Relaxed surfaces of VNi2Ga (Fm-3m)

Miller indices refer to the conventional cell with roughly a = 5.8 Å. A slab's termination, or an adsorbate's site, needn't be the most stable one. Unless it was free, the lattice is the bulk crystal's, which may come from another functional.

A (110) slab (7 Ga, 14 Ni and 7 V atoms), relaxed in r2SCAN:
28
Lattice="4.0596 0 0 0 5.7411 0 0 0 26.7388" pbc="T T F"
Ga 0 2.871 7.193
V 0 0 7.306
Ni 2.03 1.392 7.421
Ni 2.03 4.349 7.421
Ni 0 1.414 9.234
Ni 0 4.328 9.234
V 2.03 2.871 9.289
Ga 2.03 0 9.388
V 0 0 11.342
Ga 0 2.871 11.298
Ni 2.03 1.445 11.374
Ni 2.03 4.297 11.374
Ga 2.03 0 13.369
Ni 0 1.453 13.369
V 2.03 2.871 13.369
Ni 0 4.288 13.369
V 0 0 15.396
Ni 2.03 1.445 15.364
Ga 0 2.871 15.441
Ni 2.03 4.297 15.364
Ga 2.03 0 17.351
V 2.03 2.871 17.449
Ni 0 1.414 17.505
Ni 0 4.328 17.505
Ni 2.03 1.392 19.318
Ni 2.03 4.349 19.318
V 0 0 19.433
Ga 0 2.871 19.545

A (211) slab (9 Ga, 18 Ni and 9 V atoms), relaxed in r2SCAN:
36
Lattice="4.0596 0 0 0 9.9439 0 0 0 23.9352" pbc="T T F"
Ga 2.03 8.308 7.384
Ni 2.03 0.786 7.528
Ni 2.03 5.86 7.514
V 2.03 3.231 7.552
Ni 0 2.239 8.196
Ga 0 4.829 8.295
V 0 9.799 8.388
Ni 0 7.355 8.46
V 2.03 6.608 9.611
Ga 2.03 1.64 9.697
Ni 2.03 4.161 9.701
Ni 2.03 9.082 9.779
Ni 0 0.734 10.738
V 0 3.271 10.71
Ni 0 5.736 10.736
Ga 0 8.214 10.834
V 2.03 0 11.968
Ni 2.03 2.517 11.973
Ga 2.03 4.972 11.968
Ni 2.03 7.427 11.962
Ga 0 1.729 13.102
Ni 0 4.207 13.199
V 0 6.673 13.225
Ni 0 9.21 13.197
Ni 2.03 0.862 14.156
Ni 2.03 5.783 14.234
Ga 2.03 8.304 14.238
V 2.03 3.336 14.324
V 0 0.145 15.548
Ni 0 2.589 15.476
Ga 0 5.115 15.64
Ni 0 7.705 15.739
Ni 2.03 4.084 16.421
V 2.03 6.713 16.383
Ni 2.03 9.158 16.407
Ga 2.03 1.636 16.552

A (331) slab (16 Ga, 32 Ni and 16 V atoms), relaxed in r2SCAN:
64
Lattice="8.1192 0 0 2.0298 8.8477 0 0 0 25.0968" pbc="T T F"
Ga 4.042 2.663 7.502
Ni 2.038 1.269 7.834
Ni 6.035 1.271 7.848
V 4.036 0.03 8.032
V 8.101 0.018 8.064
Ga 1.991 6.037 8.414
Ni 4.031 7.5 8.397
Ni 8.112 7.496 8.425
Ga 6.084 6.073 8.574
Ni 4.032 4.766 8.896
Ni 8.098 4.702 9.013
Ni 8.098 2.09 9.147
V 2.061 3.274 9.165
V 6.025 3.293 9.182
Ni 4.042 1.712 9.824
Ga 1.941 0.476 10.021
Ga 6.167 0.505 10.039
Ni 2.02 7.803 10.192
Ni 6.096 7.973 10.251
V 4.076 6.523 10.536
V 8.097 6.516 10.556
Ni 2.026 5.163 10.774
Ni 6.105 5.077 10.981
Ga 8.128 3.644 11.167
Ga 4.043 3.764 11.191
Ni 2.072 2.344 11.579
Ni 6.03 2.393 11.608
V 8.122 0.931 11.833
V 4.054 0.889 11.999
Ni 4.034 8.336 12.27
Ni 8.14 8.43 12.311
Ga 2.006 6.966 12.534
Ga 6.113 7.003 12.563
Ni 8.098 5.54 12.786
Ni 4.085 5.634 12.827
V 2.035 4.233 13.097
V 6.087 4.191 13.264
Ni 8.179 2.73 13.489
Ni 4.017 2.779 13.518
Ga 2.047 1.358 13.906
Ga 6.08 1.478 13.93
Ni 8.104 0.045 14.116
Ni 6.093 8.807 14.323
V 8.141 7.454 14.541
V 4.043 7.447 14.561
Ni 2.023 5.997 14.846
Ni 6.099 6.167 14.905
Ga 4.148 4.647 15.076
Ga 8.042 4.618 15.057
Ni 2.047 3.41 15.273
V 4.029 1.848 15.931
V 8.183 1.829 15.915
Ni 6.111 3.032 15.95
Ni 6.11 0.42 16.084
Ni 2.058 0.357 16.201
Ga 2.035 7.897 16.523
Ni 4.088 6.47 16.7
Ni 8.127 6.474 16.672
Ga 6.128 7.933 16.683
V 6.107 5.105 17.033
V 2.054 5.092 17.065
Ni 8.174 3.852 17.249
Ni 4.051 3.853 17.262
Ga 2.047 2.459 17.594

A (531) slab (22 Ga, 44 Ni and 22 V atoms), relaxed in r2SCAN:
88
Lattice="7.0314 0 0 2.3438 13.8661 0 0 0 25.2347" pbc="T T F"
V 2.419 13.784 7.443
Ni 2.214 0.82 7.776
Ga 4.549 1.665 7.796
Ni 3.396 7.72 7.753
Ga 5.678 8.525 7.888
Ni 7.029 2.209 8.146
Ni 8.078 9.242 8.156
V 2.336 3.146 8.288
V 3.482 10.061 8.365
Ga 7.079 4.664 8.539
Ga 8.27 11.648 8.571
Ni 4.638 4.005 8.667
Ni 5.843 10.872 8.665
Ni 3.766 12.407 8.652
Ni 2.432 5.477 8.949
V 4.702 6.397 9.171
V 5.932 13.269 9.174
Ni 5.839 0.223 9.307
Ni 7.069 6.987 9.284
Ga 2.276 7.884 9.796
Ga 1.149 0.915 9.854
Ni 3.432 1.876 10.053
V 7.014 9.417 10.143
V 5.847 2.561 10.167
Ni 4.526 8.856 10.157
Ni 1.202 3.343 10.379
Ni 2.341 10.297 10.475
Ni 5.949 4.954 10.746
Ga 4.681 11.198 10.729
Ga 3.523 4.212 10.758
Ni 7.148 11.753 10.846
V 1.191 5.752 11.071
V 2.358 12.678 11.074
Ga 4.7 0.32 11.536
Ni 3.493 6.588 11.493
Ga 5.87 7.299 11.525
Ni 4.661 13.514 11.535
Ni 6.985 1.185 12.014
Ni 8.178 8.07 11.996
V 2.308 2.022 12.192
V 3.455 8.945 12.236
Ni 4.72 2.644 12.345
Ni 5.877 9.63 12.332
Ga 7.031 3.601 12.559
Ga 8.203 10.463 12.675
Ni 2.326 4.434 12.903
Ni 3.484 11.42 12.889
V 4.749 5.119 12.999
V 5.895 12.042 13.043
Ni 7.057 5.994 13.239
Ni 8.25 12.88 13.221
Ni 3.542 0.55 13.7
Ga 2.333 6.766 13.709
Ni 4.711 7.477 13.742
Ga 3.503 13.744 13.699
V 5.845 1.386 14.161
V 7.013 8.312 14.164
Ni 1.055 2.311 14.389
Ga 3.522 2.866 14.505
Ni 2.254 9.11 14.488
Ga 4.681 9.853 14.477
Ni 5.863 3.767 14.759
Ni 7.001 10.721 14.856
V 1.189 4.648 15.091
Ni 3.677 5.208 15.077
V 2.356 11.503 15.068
Ni 4.771 12.189 15.181
Ga 5.928 6.18 15.439
Ga 7.054 13.149 15.381
Ni 2.364 13.841 15.928
Ni 8.165 7.077 15.95
V 2.272 0.795 16.061
V 3.502 7.668 16.064
Ni 5.771 8.588 16.286
Ni 4.437 1.657 16.583
Ni 2.36 3.192 16.57
Ni 3.565 10.059 16.568
Ga 6.965 2.416 16.663
Ga 8.156 9.4 16.695
V 4.721 4.003 16.87
V 5.867 10.919 16.946
Ni 7.157 4.822 17.079
Ni 8.205 11.855 17.089
Ga 2.525 5.54 17.347
Ga 3.655 12.4 17.439
Ni 4.808 6.344 17.481
Ni 5.989 13.244 17.459
V 5.785 0.281 17.792

A (531) slab (11 Ga, 22 Ni and 11 V atoms), relaxed in r2SCAN with the first 16 atoms held:
44
Lattice="7.0314 0 0 -1.1719 6.9331 0 0 0 24.9921" pbc="T T F"
V 0 3.566 10.676
Ni 5.86 5.745 10.919
Ga 5.86 0.99 11.162
Ni 4.688 3.169 11.404
V 3.516 5.348 11.647
Ni 3.516 0.594 11.89
Ga 2.344 2.773 12.132
Ni 1.172 4.952 12.375
V 1.172 0.198 12.617
Ni 0 2.377 12.86
Ga 5.86 4.556 13.103
Ni 4.688 6.735 13.345
V 4.688 1.981 13.588
Ni 3.516 4.16 13.83
Ga 2.344 6.339 14.073
Ni 2.344 1.585 14.316
Ga 4.68 0.653 7.448
Ni 3.516 2.794 7.749
V 2.425 5.149 7.845
Ni 2.315 0.34 8.182
Ga 1.168 2.615 8.152
Ni 0.155 4.865 8.608
V 5.79 6.925 8.677
Ni 5.924 2.21 8.957
Ga 4.788 4.355 9.092
Ni 3.496 6.363 9.567
V 3.521 1.78 9.728
Ni 2.358 4.014 9.956
Ni 1.094 1.407 10.334
Ga 1.152 6.18 10.289
V 1.219 3.777 14.592
Ni 0.031 5.936 14.767
Ga -0.058 1.152 14.965
Ni 5.945 3.368 15.218
V 4.697 5.528 15.517
Ni 4.646 0.605 16.069
Ga 3.489 2.908 16.139
Ni 2.367 5.189 16.231
V 2.299 0.369 16.451
Ni 1.042 2.52 16.591
Ni 6.982 0.109 17.074
Ga 0.028 4.827 17.053
V 5.793 2.288 17.24
Ni 4.69 4.575 17.498

A (311) slab (14 Ga, 28 Ni and 14 V atoms), relaxed in r2SCAN:
56
Lattice="7.0314 0 0 2.3438 7.7735 0 0 0 26.6771" pbc="T T F"
Ga 2.527 3.44 7.513
Ni 6.024 0.256 7.878
Ni 7.214 4.199 7.943
V 4.62 4.875 8.246
V 3.574 1.091 8.287
Ni 1.191 1.663 8.57
Ni 2.335 5.659 8.642
Ga 5.893 2.435 8.846
Ga 6.864 6.41 8.827
Ni 4.43 7.102 9.065
Ni 3.714 3.149 9.679
V 1.2 3.842 9.88
V 9.3 7.768 9.865
Ni 5.845 4.546 10.279
Ni 4.633 0.799 10.407
Ga 2.272 1.35 10.699
Ga 3.499 5.358 10.785
Ni 7.003 2.083 11.131
Ni 8.083 6.018 11.073
V 5.8 6.708 11.505
V 4.758 2.834 11.721
Ni 2.41 3.483 12.039
Ni 3.52 7.423 12.137
Ga 7.053 4.215 12.414
Ga 5.843 0.337 12.477
Ni 3.444 1.032 12.83
Ni 4.73 5.002 13.016
V 1.172 1.767 13.339
V 2.344 5.653 13.339
Ni 6.989 6.305 13.661
Ni 5.931 2.502 13.847
Ga 3.532 3.197 14.2
Ga 4.666 7.092 14.263
Ni 8.199 3.884 14.54
Ni 6.966 0.051 14.638
V 4.618 0.699 14.956
V 5.919 4.599 15.172
Ni 2.372 1.451 15.546
Ni 3.636 5.289 15.604
Ga 8.22 5.949 15.892
Ga 7.103 2.183 15.978
Ni 4.742 2.735 16.27
Ni 5.874 6.761 16.398
V 2.419 3.539 16.813
V 3.487 7.465 16.797
Ni 5.661 0.385 16.998
Ni 7.289 4.205 17.612
Ga 3.482 1.099 17.831
Ga 4.855 4.897 17.85
Ni 2.353 5.648 18.035
Ni 1.153 1.87 18.107
V 5.801 2.442 18.391
V 7.099 6.432 18.431
Ni 4.505 7.108 18.734
Ni 3.351 3.278 18.799
Ga 6.849 0.094 19.164
